Relaxed structures: amorphous Zr60W40 oxide

A learned potential made each cell by melting and quenching, and DFT then relaxed it at 0 K.

A cell of the glass, with its volume free (O72W12Zr18), relaxed in r2SCAN+rVV10:
102
Lattice="11.2313 0 0 0 11.2313 0 0 0 11.2313" pbc="T T T"
Zr 10.145 4.467 0.124
Zr 7.371 8.422 0.232
W 3.859 8.646 0.193
O 8.013 1.072 0.257
O 11.041 2.644 0.267
O 4.189 10.368 0.3
W 1.897 3.282 0.439
Zr 6.008 0.139 0.734
O 0.942 4.965 0.653
O 2 1.508 0.85
O 8.209 3.735 0.754
O 3.551 3.851 0.799
O 9.468 8.504 0.789
O 0.843 9.942 1.004
Zr 0.164 0.782 1.377
O 6.131 2.073 1.635
O 6.719 7.038 1.588
O 6.959 9.784 1.699
O 0.779 7.473 1.83
W 7.938 2.207 1.885
O 9.868 5.458 1.884
O 3.917 8.114 1.913
W 10.746 8.776 2.012
Zr 7.797 5.391 2.073
O 9.754 1.788 2.195
O 1.616 3.568 2.531
O 10.272 10.535 2.531
O 5.562 5.042 2.697
Zr 0.961 5.613 2.72
O 3.669 1.941 2.836
O 5.152 11.213 2.769
O 3.033 5.855 2.904
Zr 3.788 3.94 2.971
O 7.773 0.754 3.119
Zr 5.032 6.875 3.134
O 7.991 3.517 3.271
O 0.55 1.138 3.507
O 9.972 8.08 3.464
Zr 6.605 10.186 3.802
O 10.991 4.424 3.954
O 7.898 5.91 3.983
O 6.538 8.134 4.016
Zr 9.647 0.527 4.077
W 4.806 1.354 4.174
O 1.15 9.504 4.276
Zr 0.799 2.793 4.55
O 8.488 9.952 4.502
O 5.126 3.132 4.622
O 2.623 3.812 4.825
O 1.146 6.511 4.797
Zr 9.136 4.332 4.873
Zr 8.394 7.876 4.916
O 9.941 2.365 5.028
O 6.232 0.575 5.067
O 4.715 9.678 5.091
O 4.399 6.912 5.184
O 3.597 1.199 5.438
O 9.671 6.288 5.41
O 10.601 10.944 5.718
W 0.766 9.843 5.926
W 0.131 6.488 6.236
W 4.176 8.413 6.184
O 10.935 8.339 6.379
O 1.889 0.054 6.466
Zr 3.647 3.173 6.451
O 8.048 4.03 6.614
O 11.093 4.601 6.56
O 2.446 8.735 6.592
O 7.796 8.498 6.699
O 1.524 2.564 6.878
O 5.587 2.988 7.579
O 3.045 4.58 7.646
O 5.206 8.451 7.628
O 1.189 6.416 7.71
O 9.495 6.495 7.786
O 3.497 1.606 8.045
O 5.685 11.032 7.961
W 1.408 0.894 8.083
O 0.477 10.393 8.131
Zr 1.17 4.386 8.183
W 7.473 3.647 8.277
Zr 7.21 9.506 8.279
O 8.604 10.929 8.471
W 5.25 1.367 8.631
O 11.058 1.623 8.562
O 7.135 1.838 8.947
O 6.819 5.032 9.029
O 9.013 3.322 9.272
W 9.699 6.896 9.457
O 8.182 8.133 9.497
O 10.898 5.359 9.637
O 2.05 0.266 9.662
Zr 9.185 1.11 9.665
O 10.942 8.177 9.67
O 1.849 3.313 9.843
Zr 0.776 9.859 10.119
O 5.028 1.275 10.374
O 2.392 8.489 10.396
O 6.713 10.061 10.416
O 10.563 0.027 10.731
O 5.28 7.897 10.698
O 8.742 6.09 10.848

A cell of the glass, with its volume free (O72W12Zr18), relaxed in r2SCAN+rVV10:
102
Lattice="11.1533 0 0 0 11.1533 0 0 0 11.1533" pbc="T T T"
O 3.726 2.873 0.179
O 9.777 6.026 0.209
O 6.336 8.676 0.325
O 10.183 0.234 0.475
O 3.671 8.627 0.5
O 5.776 5.156 0.627
W 2.745 4.37 0.678
O 1.724 10.851 0.795
W 0.158 1.524 0.906
O 10.264 2.954 0.897
Zr 5.101 7.058 0.933
O 3.263 6.05 0.977
O 4.2 0.118 1.251
Zr 6.516 3.543 1.604
O 1.221 4.121 1.627
W 2.711 9.595 1.629
O 8.26 4.179 1.826
Zr 10.192 4.83 1.933
O 7.072 6.973 2.087
O 1.51 8.5 2.258
O 0.136 6.551 2.434
O 1.008 1.618 2.521
O 6.078 1.753 2.565
O 3.598 3.953 2.568
W 4.84 0.508 2.998
O 4.553 7.19 2.958
O 3.548 9.931 3.232
O 9.127 5.941 3.482
Zr 1.842 3.271 3.655
O 11.007 4.001 3.703
O 6.169 4.982 3.655
W 7.357 6.387 3.723
O 3.621 1.426 3.832
O 2.044 5.675 3.904
W 0.994 7.286 3.872
O 5.79 10.503 4.003
Zr 4.063 5.397 4.12
O 0.134 9.133 4.335
O 8.478 3.401 4.479
O 6.652 7.761 4.658
O 2.489 8.087 4.659
Zr 4.498 8.51 4.65
O 11.023 6.758 5.15
O 3.366 3.804 5.159
O 8.777 9.266 5.204
O 7.715 0.824 5.32
O 1.268 2.178 5.306
Zr 10.056 4.882 5.268
O 10.745 0.375 5.686
O 4.377 6.672 5.722
W 7.706 2.522 5.819
O 6.022 3.12 5.821
O 8.225 5.899 5.77
W 10.41 9.772 5.784
O 5.243 9.461 6.271
Zr 7.201 10.107 6.309
O 0.45 4.689 6.525
O 9.31 3.499 6.722
O 4.035 1.121 6.836
W 0.95 1.427 6.902
Zr 4.155 3.038 6.898
O 0.098 8.805 7.062
O 1.764 11.044 7.14
O 9.109 10.471 7.452
Zr 7.841 6.565 7.598
O 3.248 8.75 7.55
O 6.329 0.083 7.709
O 7.751 2.164 7.716
O 3.44 4.877 7.711
O 7.472 8.506 7.746
O 2.022 2.649 7.812
O 6.022 5.853 7.833
Zr 4.05 6.848 7.908
Zr 4.296 10.575 7.879
O 10.615 1.612 8.021
Zr 1.46 4.881 8.189
O 9.843 6.576 8.406
O 1.973 6.831 8.402
O 5.413 3.193 8.587
W 9.32 3.195 8.628
Zr 1.485 8.966 8.591
O 8.08 4.528 8.964
O 10.796 4.032 9.117
O 5.365 9.005 9.065
Zr 6.579 1.503 9.305
O 0.214 10.341 9.319
Zr 9.618 10.999 9.324
O 2.81 10.442 9.444
O 4.771 0.761 9.616
Zr 6.024 4.797 9.686
O 8.874 1.892 9.839
O 7.625 7.034 9.833
W 6.97 8.895 9.827
O 4.726 6.424 9.894
O 7.443 10.709 9.948
W 9.855 7.26 10.074
O 9.095 8.97 10.132
O 1.994 4.629 10.238
O 0.37 7.83 10.155
Zr 3.123 0.864 10.718
O 1.27 1.846 10.659
O 6.617 2.921 10.853

A cell of the glass, with its volume free (O72W12Zr18), relaxed in r2SCAN+rVV10:
102
Lattice="11.2856 0 0 0 11.2856 0 0 0 11.2856" pbc="T T T"
O 10.832 2.514 0.114
Zr 6.827 6.884 0.124
O 4.987 8.072 0.358
Zr 0.767 8.979 0.441
Zr 8.881 3.701 0.557
O 5.141 5.357 0.655
O 7.196 8.999 0.656
O 10.014 9.766 0.662
O 1.322 11.166 0.673
O 1.789 4.651 0.836
O 5.781 11.213 1.009
O 8.883 7.239 1.208
W 5.241 9.562 1.511
Zr 5.533 1.901 1.715
O 7.855 2.05 1.662
W 8.765 9.06 1.652
O 0.511 7.237 1.909
O 3.521 9.9 1.939
O 3.579 6.669 2.101
O 3.79 1.333 2.281
O 1.337 2.231 2.317
O 9.059 4.576 2.264
O 6.617 6.585 2.267
Zr 2.154 0.225 2.504
O 10.203 1.061 2.531
O 8.066 10.668 2.466
O 5.974 3.834 2.642
W 5.249 5.481 2.614
Zr 10.101 6.223 2.642
O 1.13 9.513 2.652
W 8.564 1.053 3.01
O 3.487 4.268 2.961
O 5.909 9.138 3.033
W 1.736 3.766 3.099
O 0.292 4.846 3.109
Zr 2.111 7.606 3.242
O 9.636 8.725 3.24
O 6.303 1.051 3.703
O 1.076 0.202 4.252
O 4.975 5.952 4.333
Zr 11.174 9.788 4.332
O 8.528 2.226 4.54
O 9.216 6.436 4.468
O 2.287 6.106 4.647
O 3.356 8.762 4.57
O 1.926 3.346 4.806
O 0.597 7.935 4.783
O 9.354 11.126 4.777
O 3.422 0.917 4.949
W 5.219 0.92 5.177
O 4.951 3.031 5.361
Zr 3.707 4.696 5.39
O 5.242 10.43 5.496
W 9.391 1.287 5.932
O 11.018 1.876 5.948
O 7.931 4.47 5.934
O 10.881 5.33 6.091
W 9.077 5.782 6.159
Zr 1.719 0.733 6.295
W 3.861 9.07 6.28
O 0.309 10.232 6.254
Zr 1.146 6.616 6.393
O 6.168 1.299 6.676
O 5.198 5.304 6.758
O 8.01 7.13 6.834
Zr 6.238 3.416 7.005
O 2.465 5.09 7.028
O 2.639 7.93 6.987
O 3.084 10.535 6.983
O 5.269 8.253 7.123
O 2.52 2.265 7.189
O 8.371 2.378 7.227
O 9.366 0.233 7.486
O 11.152 7.828 7.709
Zr 6.286 6.613 7.929
Zr 10.963 10.017 8.147
O 9.605 5.733 8.151
O 0.811 0.52 8.263
O 4.796 3.158 8.444
Zr 2.715 3.672 8.529
O 6.912 4.67 8.497
O 9.217 9.119 8.66
W 9.151 1.772 8.913
O 10.514 2.827 8.868
W 9.676 7.374 9.011
O 1.046 4.886 9.359
O 7.89 7.176 9.632
O 5.426 6.531 9.769
O 9.886 0.381 9.873
O 0.63 9.927 9.921
O 3.607 4.844 9.996
O 1.771 2.55 10.125
O 8.014 2.462 10.088
Zr 5.61 4.204 10.104
Zr 0.6 0.831 10.305
O 10.687 7.508 10.444
W 0.645 4.043 10.884
O 2.252 7.939 11.053
O 5.36 2.63 11.237
O 7.456 4.902 11.165
Zr 3.562 6.498 11.211
O 10.402 4.983 11.276

A cell of the glass, with its volume free (O72W12Zr18), relaxed in r2SCAN+rVV10:
102
Lattice="11.3557 0 0 0 11.3557 0 0 0 11.3557" pbc="T T T"
O 10.914 1.281 0.075
O 2.551 2.432 0.052
O 3.438 4.922 0.116
Zr 8.027 6.257 0.169
O 10.934 9.235 0.311
Zr 7.039 1.293 0.594
O 1.129 6.174 0.817
W 5.014 5.384 0.907
O 11.202 3.805 1.128
O 1.914 8.596 1.244
Zr 1.866 4.074 1.335
Zr 10.483 11.034 1.316
O 2.89 11.082 1.303
O 8.484 11.229 1.251
O 9.527 7.071 1.38
O 6.055 9.348 1.527
O 6.639 6.423 1.687
O 4.217 6.917 1.714
O 5.123 4.052 2.021
O 6.133 0.459 2.16
O 7.204 2.686 2.223
O 10.095 1.603 2.546
O 1.45 2.364 2.556
Zr 2.128 7.093 2.591
O 9.782 9.711 2.817
O 2.319 5.113 2.893
O 4.146 1.853 3.032
O 0.134 7.514 3.047
O 0.53 11.225 2.974
Zr 2.623 0.504 3.101
W 9.623 7.626 3.14
Zr 5.665 7.77 3.108
O 7.811 8.321 3.161
Zr 7.504 10.45 3.156
W 5.876 2.241 3.39
W 11.328 2.062 3.765
O 9.18 6.034 3.859
O 3.509 7.792 3.96
O 5.911 9.632 4.181
O 10.871 3.699 4.321
O 5.901 6.393 4.425
O 6.524 0.988 4.543
O 3.359 10.608 4.472
O 5.632 3.56 4.605
Zr 10.736 10.373 4.563
O 1.663 1.485 4.82
O 8.611 10.736 4.892
O 9.956 8.306 4.988
O 10.603 1.04 5.104
O 0.977 9.264 5.218
Zr 9.97 5.135 5.53
O 0.571 5.978 5.546
Zr 2.92 8.845 5.542
O 7.909 4.593 5.797
Zr 5.235 10.925 5.765
Zr 5.643 5.166 5.885
O 4.216 1.237 6.271
O 1.965 3.796 6.332
Zr 2.456 1.835 6.644
O 3.766 5.693 6.57
Zr 11.175 8.121 6.652
O 10.588 10.259 6.675
W 1.905 5.561 6.785
O 4.242 9.524 6.763
O 1.894 7.551 6.894
Zr 8.586 11.028 6.918
O 6.635 6.701 7.01
O 8.216 1.681 7.085
O 9.933 3.877 7.102
O 6.706 10.716 7.079
O 9.964 6.471 7.194
W 7.914 3.425 7.287
O 6.126 3.65 7.347
O 8.632 8.889 7.549
O 1.279 0.424 7.565
W 7.476 7.702 8.202
O 1.024 5.386 8.309
O 0.094 8.959 8.513
O 3.287 2.555 8.621
W 0.109 10.775 8.551
O 9.83 0.091 8.816
O 8.256 4.049 8.91
Zr 10.1 5.17 8.914
O 6.233 8.584 9.087
O 8.31 6.568 9.331
O 10.998 3.361 9.598
O 3.638 0.125 10.007
O 10.816 6.791 10.076
O 1.04 10.85 10.095
W 3.742 1.881 10.206
O 1.789 8.142 10.155
O 6.543 10.992 10.662
O 5.412 2.196 10.828
O 4.432 8.89 10.847
O 6.216 5.305 10.882
O 9.375 4.813 10.987
O 7.672 8.263 11.128
W 6.181 9.309 11.089
Zr 2.674 9.89 11.141
O 8.538 2.373 11.155
W 10.257 2.976 11.185
W 0.491 7.665 11.25

A cell of the glass, with its volume free (O72W12Zr18), relaxed in r2SCAN+rVV10:
102
Lattice="11.0842 0 0 0 11.0842 0 0 0 11.0842" pbc="T T T"
O 8.457 6.77 0.004
Zr 10.969 1.729 0.081
O 2.613 9.362 0.125
O 6.137 7.48 0.162
O 11.019 8.717 0.163
O 7.267 0.229 0.545
O 3.596 6.816 0.643
O 8.38 9.16 0.604
W 1.081 10.033 0.716
O 4.754 2.368 0.944
Zr 4.491 8.664 0.863
O 1.685 0.79 1
O 0.323 5.873 1.086
O 4.82 10.601 1.122
O 10.312 0.145 1.213
W 7.616 7.642 1.478
Zr 2.705 2.424 1.614
O 0.539 3.03 1.616
Zr 8.725 10.577 2.212
Zr 5.553 0.841 2.321
O 2.657 4.328 2.279
O 6.19 8.566 2.301
Zr 3.383 6.199 2.408
O 1.202 9.617 2.487
O 7.877 6.242 2.641
O 3.619 8.397 2.746
Zr 0.601 4.742 2.805
O 8.747 8.55 2.908
O 7.405 0.624 3.05
O 3.654 1.449 3.101
O 6.577 3.853 3.211
O 5.244 6.275 3.174
O 1.564 6.689 3.156
O 9.833 0.026 3.941
O 5.109 10.502 3.939
O 10.28 5.419 4.074
Zr 1.853 8.473 4.097
W 6.494 5.292 4.152
Zr 5.158 8.495 4.267
O 10.819 2.734 4.365
O 1.522 0.682 4.561
O 1.865 4.66 4.576
Zr 8.932 7.228 4.56
O 10.913 8.321 4.645
O 6.88 7.396 4.73
O 5.594 1.758 4.755
Zr 3.644 0.545 4.934
W 10.91 0.946 4.995
O 3.62 7.303 5.067
O 8.107 5.292 5.161
O 3 9.745 5.237
O 8.292 2.642 5.319
O 5.394 4.835 5.516
Zr 9.785 4.096 5.622
O 3.011 2.5 5.882
W 6.877 1.762 5.971
W 2.216 4.061 6.168
O 8.766 8.679 6.189
O 11.021 10.312 6.249
O 7.324 0.057 6.414
O 10.176 6.648 6.449
O 5.414 8.73 6.458
O 10.349 1.53 6.633
W 10.858 8.324 6.581
O 1.54 7.919 6.712
O 0.575 3.963 6.816
O 4.503 0.453 6.94
O 3.182 5.39 6.976
Zr 3.696 7.658 7.092
O 6.189 2.815 7.198
Zr 7.143 9.26 7.288
O 9.306 4.102 7.636
Zr 5.173 4.686 7.579
O 1.817 0.415 7.779
O 6.974 5.396 7.864
Zr 10.799 0.143 8.21
O 10.637 9.011 8.318
W 3.453 11.071 8.308
O 8.176 1.811 8.399
O 3.956 3.133 8.395
O 4.893 6.673 8.353
O 3.506 9.28 8.48
O 7.705 7.984 8.822
O 6.462 10.503 8.967
O 10.747 2.01 9.075
W 9.109 3.219 9.166
O 8.991 10.587 9.313
O 10.391 6.722 9.405
Zr 6.881 6.187 9.635
O 1.873 5.62 9.676
O 3.83 0.879 9.791
W 7.438 0.66 9.907
O 6.13 1.949 9.891
O 8.005 4.362 9.996
Zr 9.381 8.511 9.98
W 4.468 2.94 10.147
O 5.314 4.555 10.051
O 0.565 11.018 10.117
O 10.625 3.971 10.313
W 0.31 5.625 10.384
O 2.748 3.153 10.745
O 8.908 1.935 10.767

A cell of the glass, with its volume free (O72W12Zr18), relaxed in r2SCAN+rVV10:
102
Lattice="11.2105 0 0 0 11.2105 0 0 0 11.2105" pbc="T T T"
W 10.548 5.448 0.031
O 4.457 7.459 0.016
O 3.468 9.712 0.164
Zr 7.749 3.045 0.395
O 7.122 7.523 0.435
O 8.879 9.224 0.48
Zr 4.631 0.433 0.807
O 9.119 4.711 0.831
O 1.066 10.738 0.873
Zr 10.875 9.156 1.033
O 0.586 2.183 1.249
O 6.517 10.426 1.341
O 0.553 4.959 1.378
W 1.997 3.141 1.504
O 3.351 1.965 1.647
O 3.016 6.185 1.604
Zr 3.699 8.254 1.689
W 7.21 8.813 1.715
O 6.485 3.712 1.756
O 1.59 8.336 1.782
O 10.528 7.252 1.981
O 8.919 2.168 2.109
O 10.193 10.778 2.295
O 5.676 8.197 2.494
O 3.725 10.476 2.508
Zr 1.244 6.501 2.609
O 5.438 1.162 2.958
O 8.385 8.65 3.112
W 9.836 1.079 3.167
O 1.993 3.882 3.256
Zr 6.71 4.232 3.589
O 7.957 5.741 3.573
Zr 9.45 6.926 3.707
O 3.392 7.491 3.732
W 4.276 0.284 3.938
O 11.202 1.937 3.976
O 11.059 5.684 4.015
O 2.932 1.411 4.347
O 4.98 5.102 4.289
O 0.965 7.866 4.369
O 8.732 0.707 4.519
O 5.142 10.055 4.683
O 7.256 2.895 4.85
O 10.759 10.119 4.876
Zr 1.534 2.887 5.02
W 3.964 6.397 4.986
O 2.484 10.149 5.152
W 1.045 9.274 5.549
O 2.455 5.654 5.571
O 9.973 7.68 5.668
O 5.283 1.235 5.792
O 7.637 8.159 5.862
Zr 0.438 6.191 5.964
O 9.462 5.4 6.149
O 3.197 3.235 6.211
O 4.792 7.402 6.169
Zr 7.7 1.605 6.281
O 0.415 4.055 6.291
Zr 5.93 9.28 6.292
Zr 9.243 9.704 6.329
O 1.172 1.181 6.387
O 7.443 10.638 6.378
O 6.874 5.885 6.728
O 1.521 7.91 6.798
W 8.444 6.731 6.903
W 4.511 2.351 7.044
O 9.548 0.502 7.107
O 8.645 3.038 7.274
O 0.131 9.918 7.267
O 5.658 3.645 7.547
W 0.076 0.74 7.696
Zr 10.129 4.186 7.847
O 4.935 9.656 7.843
O 0.016 6.188 7.947
O 9.041 8.352 7.939
O 6.662 1.236 8.201
O 3.746 1.463 8.292
O 10.986 2.384 8.271
O 8.535 5.979 8.608
Zr 6.361 5.226 8.789
Zr 1.143 7.722 8.939
O 3.09 7.152 9.046
O 6.361 7.508 9.107
O 2.486 9.561 9.07
O 0.689 0.301 9.372
O 7.794 10.115 9.422
Zr 4.427 8.757 9.539
O 4.699 5.028 9.729
W 6.97 0.475 9.788
O 10.582 4.299 9.899
Zr 8.188 8.108 9.932
O 7.375 4.059 9.989
O 5.404 10.678 10.242
O 0.398 9.046 10.367
O 8.419 1.341 10.477
O 1.135 6.332 10.484
W 1.926 10.679 10.513
O 9.843 7.007 10.612
O 3.036 0.851 10.652
Zr 3.21 5.834 10.719
O 6.082 1.629 11.176
O 2.51 3.924 11.173
